Relaxed point defects in LaSrZnBiO6 (P21)

Each is one defect in a periodic cell, named by the atoms that it adds and removes. Nearby atoms may have rearranged, and its site needn't be the most stable one. Unless it was free, the lattice is the bulk crystal's, which may come from another functional.

Li in place of one Zn atom (Bi8La8LiO48Sr8Zn7, charge +1), loosely relaxed in r2SCAN:
80
Lattice="-11.4504 0 -0.0401 -5.7109 5.8283 8.1323 5.7109 5.8283 -8.1323" pbc="T T T"
Zn -4.317 5.859 -6.123
Zn 1.365 5.855 -6.106
O -6.043 6.941 -5.867
O -0.328 6.99 -5.846
O -7.73 3.195 -4.059
O -1.873 3.171 -4.068
Sr -7.196 5.693 -4.058
O -3.886 5.901 -4.126
Sr -4.319 8.46 -4.079
Sr 1.326 8.566 -4.054
Sr -1.418 5.677 -4.028
O 1.747 6.061 -4.02
O -5.456 4.052 -2.355
O -5.405 9.905 -2.359
O 0.163 4.24 -2.31
O -6.072 6.982 -2.283
Li -1.53 8.895 -2.18
Zn -7.142 2.938 -2.081
Zn -1.464 2.948 -2.065
Bi -4.342 5.808 -2.075
Zn -7.116 8.76 -2.079
Bi -9.984 5.824 -2
O -0.318 7.211 -1.985
O -8.807 1.747 -1.599
O -3.087 1.712 -1.581
O -8.341 4.607 -1.575
O -2.683 4.563 -1.577
O -8.813 7.518 -1.574
O -3.163 7.471 -1.628
O -8.306 10.474 -1.631
O -2.631 10.484 -1.584
O -0.486 7.977 -0.719
La -1.45 0.322 -0.067
La -4.254 9.04 -0.109
La -9.844 9.122 -0.068
O -10.492 11.582 -0.052
La -7.195 0.316 -0.028
O -6.647 2.77 -0.016
O -0.937 2.812 0.019
La -9.976 3.154 0.03
La -4.264 3.166 0.013
O -10.531 5.572 0.034
O -4.819 5.622 0.017
La -1.517 5.905 0.033
La -7.178 6.109 0.035
O -6.658 8.604 -0.032
O -4.825 11.537 -0.025
O -3.02 7.492 1.395
O -2.581 10.348 1.434
O -3.086 1.623 1.579
O -8.834 1.711 1.571
O -2.691 4.53 1.633
O -8.374 4.609 1.555
O -8.815 7.567 1.552
O -8.335 10.475 1.565
Zn -10.006 5.852 2.04
Bi -7.119 8.778 2.047
O -11.181 9.812 2.025
Bi -12.882 2.875 2.061
Bi -7.156 2.936 2.058
Zn -4.317 5.85 2.075
Bi -12.937 8.701 2.13
O -11.799 6.962 2.233
O -11.188 4.086 2.331
O -5.441 4.112 2.307
O -6.013 7.006 2.323
O -5.36 9.913 2.251
O -9.524 6.066 4.009
O -3.716 6.114 4.012
Sr -10.015 8.581 3.989
O -13.375 2.983 4.083
O -7.604 3.027 4.054
Sr -12.76 5.498 4.068
Sr -7.071 5.557 4.114
Sr -4.461 8.565 4.131
O -5.394 4.203 5.782
O -11.748 7.015 5.785
O -5.978 7.1 5.815
Bi -10.005 5.864 6.034
Bi -4.249 5.895 6.03

Li in place of one Zn atom (Bi8La8LiO48Sr8Zn7, atomic moments summing to 0.9 μB), loosely relaxed in r2SCAN:
80
Lattice="-11.4504 0 -0.0401 -5.7109 5.8283 8.1323 5.7109 5.8283 -8.1323" pbc="T T T"
Zn -4.325 5.87 -6.062
Zn 1.405 5.853 -6.08
O -6.051 6.958 -5.879
O 0.293 4.129 -5.761
O -0.311 7.02 -5.728
O -7.609 3.078 -4.076
Sr -7.072 5.579 -4.084
O 1.937 5.968 -4.076
O -3.768 6.12 -4.102
Sr 1.382 8.432 -4.14
O -1.919 2.983 -4.046
Sr -1.348 5.539 -4.015
Sr -4.257 8.622 -4.016
O 0.348 4.02 -2.287
O -5.402 4.095 -2.337
O -0.278 6.942 -2.261
O -6.05 6.997 -2.302
O -5.471 9.887 -2.292
Zn -7.15 2.928 -2.084
Bi -10.007 5.813 -2.088
Bi -4.286 5.869 -2.095
Zn -7.162 8.748 -2.09
Zn -1.403 2.934 -2.044
Li -1.529 8.722 -1.879
O -8.871 1.634 -1.588
O -3.145 1.699 -1.624
O -8.328 4.591 -1.566
O -2.588 4.638 -1.622
O -8.826 7.504 -1.558
O -3.124 7.543 -1.575
O -8.377 10.321 -1.542
O -2.743 10.45 -1.471
O -6.616 2.734 -0.059
La -1.45 6.189 -0.06
La -7.276 0.27 -0.043
La -1.476 0.267 -0.009
O -0.911 2.731 -0.012
La -9.984 3.195 -0.023
La -4.188 3.248 -0.036
O -10.514 5.637 0.001
O -4.783 5.698 -0.021
La -7.162 6.136 -0.036
O -6.662 8.6 -0.002
O -0.819 8.669 0.005
La -4.243 9.03 0
O -10.559 11.412 0.01
La -9.902 8.998 0.103
O -4.919 11.513 0.054
O -2.553 4.624 1.518
O -3.045 7.55 1.528
O -3.109 1.704 1.564
O -8.784 1.752 1.607
O -8.299 4.636 1.604
O -8.778 7.495 1.639
O -8.354 10.443 1.599
O -2.632 10.442 1.582
Bi -12.858 2.909 2.025
Bi -7.053 2.967 1.991
Zn -10.056 5.823 2.018
Zn -4.238 5.848 2.037
Bi -12.842 8.779 2.019
Bi -7.104 8.774 2.066
O -5.283 4.044 2.152
O -11.104 4.035 2.279
O -11.717 7.01 2.252
O -5.943 7.028 2.256
O -11.111 9.922 2.359
O -13.362 3.084 4.04
Sr -12.748 5.57 4.003
Sr -7.276 5.889 3.973
O -3.719 6.039 3.968
O -9.704 5.905 4.055
Sr -10.105 8.448 4.078
Sr -4.294 8.507 4.055
O -7.417 3.303 4.175
O -6.252 3.883 4.916
O -11.804 6.986 5.828
O -6.093 6.991 5.854
Bi -4.316 5.794 6.016
Bi -10.077 5.827 6.121

Li in place of one Zn atom (Bi20La20LiO120Sr20Zn19, charge -1), loosely relaxed in r2SCAN:
200
Lattice="-11.4361 5.8283 8.1122 -11.4647 5.8283 -8.1924 -5.7109 -11.6566 8.1323" pbc="T T T"
Bi -12.893 2.916 -6.128
O -11.168 4.093 -5.888
O -15.266 5.995 -4.151
Sr -10.09 2.681 -4.129
O -13.377 3.084 -4.1
O -7.642 3.114 -4.078
Sr -12.815 5.582 -4.114
O -11.756 1.175 -2.352
O -16.864 4.069 -2.375
O -11.146 4.061 -2.354
O -17.475 7.006 -2.369
O -6.034 1.171 -2.33
Bi -15.753 0.009 -2.124
Bi -10.025 0.013 -2.108
Zn -12.872 2.93 -2.104
Zn -7.14 2.945 -2.086
Bi -15.748 5.836 -2.124
Zn -18.594 8.765 -2.127
O -14.07 -1.207 -1.625
O -14.54 1.69 -1.614
O -8.813 1.693 -1.601
O -14.071 4.614 -1.62
O -12.358 -3.062 -0.062
La -15.697 -2.625 -0.05
O -16.273 -0.149 -0.05
La -18.661 0.299 -0.066
O -18.074 2.763 -0.068
La -18.652 6.123 -0.058
O -18.084 8.598 -0.067
La -21.429 9.024 -0.068
La -9.968 -2.617 -0.026
O -4.815 -0.151 -0.006
O -10.536 -0.142 -0.032
La -12.927 0.286 -0.041
La -7.202 0.292 -0.025
La -1.478 0.293 -0.002
O -6.634 2.748 -0.028
O -12.361 2.751 -0.04
La -15.694 3.205 -0.047
La -9.97 3.207 -0.031
O -16.262 5.678 -0.047
La -12.929 6.119 -0.045
O -14.55 -4.136 1.497
O -8.829 -4.132 1.532
O -19.797 -1.224 1.506
O -14.093 -1.229 1.491
O -8.357 -1.217 1.533
O -20.287 1.711 1.496
O -14.564 1.707 1.523
O -8.833 1.709 1.544
O -19.809 4.61 1.498
O -14.083 4.599 1.52
O -20.275 7.54 1.515
O -2.639 -1.226 1.56
Zn -15.752 -5.803 2.007
Zn -10.027 -5.805 2.03
Bi -18.591 -2.908 2.015
Bi -12.873 -2.907 2.013
Zn -21.481 0.023 1.985
Zn -15.75 0.018 2.012
Zn -10.032 0.02 2.037
Zn -4.306 0.021 2.049
Bi -18.611 2.927 2.002
Bi -12.876 2.911 2.038
Bi -7.15 2.933 2.044
Zn -21.477 5.848 1.988
Zn -15.75 5.849 2.009
Bi -18.597 8.763 2.012
Bi -7.166 -2.905 2.058
O -17.487 -4.68 2.245
O -11.759 -4.686 2.243
O -11.129 -1.748 2.247
O -22.603 4.104 2.248
O -16.878 4.094 2.249
O -23.202 6.992 2.242
O -6.035 -4.662 2.306
O -16.859 -1.748 2.263
O -5.434 -1.734 2.299
O -11.778 1.136 2.298
O -17.488 1.159 2.254
O -6.035 1.162 2.297
O -11.146 4.079 2.279
O -17.478 6.993 2.259
O -15.275 -5.666 4.001
O -9.524 -5.669 4.021
O -3.804 -5.654 4.043
Sr -21.535 -3.163 3.99
Sr -4.358 -3.159 4.045
Sr -15.75 -3.144 4.042
O -13.312 -2.785 4.012
O -19.092 -2.747 4.035
Sr -18.521 -0.252 4.027
O -20.968 0.17 3.977
O -15.247 0.172 4.001
O -9.513 0.192 4.019
Sr -21.533 2.669 3.983
Sr -15.811 2.669 4.006
Sr -10.084 2.668 4.037
O -24.818 3.088 4.017
O -19.086 3.09 4.031
Sr -24.257 5.587 3.999
Sr -18.526 5.583 4.02
Sr -12.805 5.587 4.045
O -20.971 6.01 3.981
O -15.254 6.003 4.002
Sr -7.079 -6.074 4.065
Sr -12.818 -6.018 4.065
Sr -10.145 -3.168 4.069
O -7.669 -2.74 4.077
Sr -12.795 -0.307 4.105
Sr -7.078 -0.245 4.066
O -13.37 3.105 4.057
O -7.635 3.09 4.071
O -11.104 -7.613 5.82
O -5.4 -7.589 5.819
O -17.493 -4.671 5.792
O -11.703 -4.671 5.84
O -6.013 -4.648 5.82
O -22.579 -1.756 5.758
O -16.863 -1.743 5.774
O -11.101 -1.721 5.832
O -23.19 1.175 5.758
O -17.47 1.188 5.776
O -11.728 1.19 5.809
O -22.575 4.073 5.758
O -16.854 4.075 5.78
O -11.132 4.074 5.804
Bi -15.751 -5.822 6.034
Zn -18.574 -2.898 6.026
Bi -21.458 0.011 5.999
Bi -15.739 0.026 6.03
Bi -9.995 0.016 6.046
Zn -24.307 2.935 6.002
Zn -18.585 2.94 6.027
Zn -12.863 2.932 6.045
Bi -15.736 5.841 6.029
Zn -7.129 -8.724 6.065
Bi -10.004 -5.829 6.05
Li -12.835 -2.88 6.065
Zn -7.142 -2.89 6.068
O -14.059 -7.039 6.526
O -8.318 -7.04 6.55
O -14.57 -4.163 6.536
O -20.259 -4.133 6.518
O -25.507 -1.211 6.488
O -19.781 -1.211 6.507
O -14.085 -1.169 6.527
O -25.978 1.69 6.491
O -20.254 1.695 6.512
O -14.539 1.72 6.532
O -19.781 4.621 6.508
O -14.055 4.627 6.532
O -8.8 -9.964 6.559
O -8.794 -4.139 6.566
O -8.301 -1.19 6.551
O -8.792 1.701 6.56
O -6.62 -8.895 8.127
La -9.959 -8.45 8.131
O -16.276 -6.016 8.11
O -10.515 -5.99 8.135
La -12.912 -5.481 8.058
O -18.053 -3.067 8.081
O -12.37 -3.043 8.135
La -21.41 -2.623 8.085
La -15.637 -2.609 8.073
La -10.005 -2.623 8.095
O -27.705 -0.158 8.06
O -21.968 -0.153 8.074
O -16.271 -0.125 8.106
O -10.506 -0.128 8.133
La -24.36 0.288 8.064
La -18.64 0.295 8.084
La -12.901 0.27 8.086
O -18.079 2.77 8.09
O -12.352 2.76 8.104
La -15.691 3.2 8.104
O -25.527 -1.224 9.622
O -19.792 -1.226 9.645
O -8.813 -9.953 9.702
O -14.06 -7.042 9.656
O -20.261 -4.122 9.655
O -14.552 -4.118 9.684
O -14.07 -1.211 9.677
O -14.546 1.705 9.679
Zn -15.736 -5.81 10.152
Bi -18.572 -2.904 10.151
Bi -12.86 -2.903 10.183
Zn -15.74 0.021 10.156
O -11.125 -7.572 10.429
O -17.471 -4.678 10.41
O -11.737 -4.665 10.445
O -22.572 -1.739 10.372
O -16.857 -1.728 10.41
Sr -21.513 -3.152 12.137
Sr -12.792 -6.069 12.19
O -15.242 -5.662 12.152
Sr -15.797 -3.162 12.153
O -19.063 -2.748 12.18
O -17.451 -4.651 13.939
Bi -15.722 -5.82 14.178
